Relaxed crystal structures

Ag3VS4 (P-43m), relaxed in r2SCAN+rVV10:
{"group": "P-43m", "cell": {"a": 5.921}, "sites": [["Ag", "3c", 0, 0.5, 0.5], ["V", "1b", 0.5, 0.5, 0.5], ["S", "4e", 0.2818, 0.2818, 0.2818]]}

AgGaS2 (I-42d), relaxed in r2SCAN+rVV10:
{"group": "I-42d", "cell": {"a": 5.736, "c": 10.314}, "sites": [["Ag", "4a", 0, 0, 0], ["Ga", "4b", 0, 0, 0.5], ["S", "8d", 0.2883, 0.25, 0.125]]}

AgAlS2 (I-42d), relaxed in r2SCAN+rVV10:
{"group": "I-42d", "cell": {"a": 5.711, "c": 10.283}, "sites": [["Ag", "4a", 0, 0, 0], ["Al", "4b", 0, 0, 0.5], ["S", "8d", 0.2939, 0.25, 0.125]]}

Na3AgS2 (Ibam), relaxed in r2SCAN+rVV10:
{"group": "Ibam", "cell": {"a": 6.373, "b": 12.507, "c": 6.819}, "sites": [["Ag", "4c", 0, 0, 0], ["Na", "4b", 0.5, 0, 0.25], ["Na", "8g", 0, 0.2334, 0.25], ["S", "8j", 0.2706, 0.1315, 0]]}

Li5AgS3 (Imm2), relaxed in r2SCAN+rVV10:
{"group": "Imm2", "cell": {"a": 4.079, "b": 12.21, "c": 5.764}, "sites": [["Ag", "2b", 0.5, 0, 0.255], ["Li", "2b", 0.5, 0, 0.7458], ["Li", "4d", 0.5, 0.3308, 0.2568], ["Li", "4d", 0.5, 0.3376, 0.7605], ["S", "2a", 0, 0, 0.9824], ["S", "4d", 0, 0.3274, 0.0155]]}

AgAl3S5 (P1), relaxed in r2SCAN+rVV10:
{"group": "P1", "cell": {"a": 5.375, "b": 6.424, "c": 6.575, "alpha": 82.05, "beta": 66.53, "gamma": 65.24}, "sites": [["Ag", "1a", 0.15, 0.3, 0.9], ["Al", "1a", 0.7375, 0.5066, 0.5217], ["Al", "1a", 0.5808, 0.096, 0.3162], ["Al", "1a", 0.3454, 0.7137, 0.1085], ["S", "1a", 0.9858, 0.974, 1.0118], ["S", "1a", 0.7586, 0.6351, 0.8083], ["S", "1a", 0.6515, 0.1905, 0.5944], ["S", "1a", 0.4074, 0.8086, 0.4068], ["S", "1a", 0.2104, 0.4062, 0.2392]]}

AgAl3S5 (P21), relaxed in r2SCAN+rVV10:
{"group": "P2_1", "cell": {"a": 6.631, "b": 6.17, "c": 9.863, "beta": 109.85}, "sites": [["Ag", "2a", 0.2643, 0, 0.8202], ["Al", "2a", 0.8554, -0.0077, -0.0008], ["Al", "2a", 0.0243, -0.0216, 0.3861], ["Al", "2a", 0.6305, -0.0194, 0.6086], ["S", "2a", 0.2442, 0.4047, 0.8078], ["S", "2a", 0.8244, 0.3515, 0.9712], ["S", "2a", 0.396, 0.3404, 0.1959], ["S", "2a", 0.0571, 0.3515, 0.4183], ["S", "2a", 0.6402, 0.3519, 0.5894]]}

AgAl3S5 (P1), relaxed in r2SCAN+rVV10:
{"group": "P1", "cell": {"a": 6.643, "b": 6.157, "c": 9.883, "alpha": 89.75, "beta": 109.53, "gamma": 89.73}, "sites": [["Ag", "1a", 0.633, 0, 0.6], ["Ag", "1a", 0.7638, 0.5092, 0.1768], ["Al", "1a", 0.2537, -0.0128, 0.7969], ["Al", "1a", 0.8327, 0.0035, -0.0076], ["Al", "1a", 0.0747, -0.0155, 0.3786], ["Al", "1a", 0.1543, 0.4784, -0.0124], ["Al", "1a", 0.399, 0.5091, 0.3761], ["Al", "1a", 0.9879, 0.4865, 0.5879], ["S", "1a", 0.2433, 0.3601, 0.7912], ["S", "1a", 0.8293, 0.3612, 0.958], ["S", "1a", 0.4134, 0.3515, 0.1777], ["S", "1a", 0.0887, 0.3611, 0.4034], ["S", "1a", 0.6611, 0.4057, 0.5763], ["S", "1a", 0.5671, 0.8474, 0.8159], ["S", "1a", 0.1441, 0.8532, -0.0254], ["S", "1a", 0.7816, 0.9138, 0.1986], ["S", "1a", 0.3783, 0.8695, 0.3618], ["S", "1a", 1.0108, 0.8624, 0.5843]]}
